Relaxed structures: SbI3 on WS2

In the stack, the two sheets are strained by up to about 3% to share a cell.

The stack (I18S32Sb6W16), relaxed in r2SCAN+rVV10:
72
Lattice="12.7903 0 0 -6.3951 11.0767 0 0 0 24.2589" pbc="T T F"
S -0.002 1.845 7.01
S 3.194 1.844 7.003
S 6.397 1.842 6.998
S 9.596 1.845 7.009
S -1.598 4.616 7.012
S 1.596 4.616 7.008
S 4.794 4.618 6.998
S 7.998 4.618 7.002
S -3.197 7.385 7.012
S -0.001 7.384 7.016
S 3.197 7.386 7.009
S 6.395 7.388 7.009
S -4.798 10.153 7.01
S -1.599 10.151 7.008
S 1.6 10.152 7.009
S 4.797 10.154 7.011
W 4.797 2.77 8.548
W 0 0 8.568
W 3.198 0 8.561
W 6.395 0.001 8.559
W 9.592 -0.001 8.566
W -1.599 2.769 8.567
W 1.599 2.77 8.561
W 7.993 2.77 8.554
W -3.198 5.538 8.566
W 0 5.537 8.57
W 3.198 5.538 8.558
W 6.395 5.537 8.554
W -4.796 8.307 8.567
W -1.6 8.309 8.57
W 1.6 8.308 8.568
W 4.796 8.308 8.566
S 0.003 1.847 10.124
S 3.204 1.85 10.106
S 9.585 1.848 10.115
S 6.392 1.852 10.104
S -1.601 4.614 10.126
S 1.606 4.614 10.119
S 4.8 4.61 10.103
S 7.988 4.612 10.112
S -3.2 7.383 10.126
S 0.001 7.385 10.126
S 3.2 7.38 10.121
S 6.393 7.377 10.115
S -4.794 10.155 10.124
S -1.597 10.161 10.119
S 1.596 10.158 10.121
S 4.796 10.154 10.126
I 6.71 1.35 13.696
I 2.472 1.418 13.703
I 10.937 1.42 13.691
I 0.305 5.05 13.688
I 4.532 5.122 13.697
I 8.881 5.119 13.688
I 6.706 8.748 13.691
I -1.862 8.802 13.688
I 2.48 8.808 13.685
Sb 4.572 0.167 15.486
Sb 8.837 0.17 15.483
Sb -1.821 3.864 15.481
Sb 2.438 3.863 15.486
Sb -3.952 7.554 15.481
Sb 4.573 7.555 15.483
I 4.534 2.609 17.27
I 8.875 2.609 17.271
I 0.311 2.676 17.272
I -1.86 6.301 17.271
I 2.48 6.301 17.271
I 6.705 6.368 17.271
I -3.914 9.995 17.272
I 4.536 9.994 17.273
I 0.309 10.06 17.271
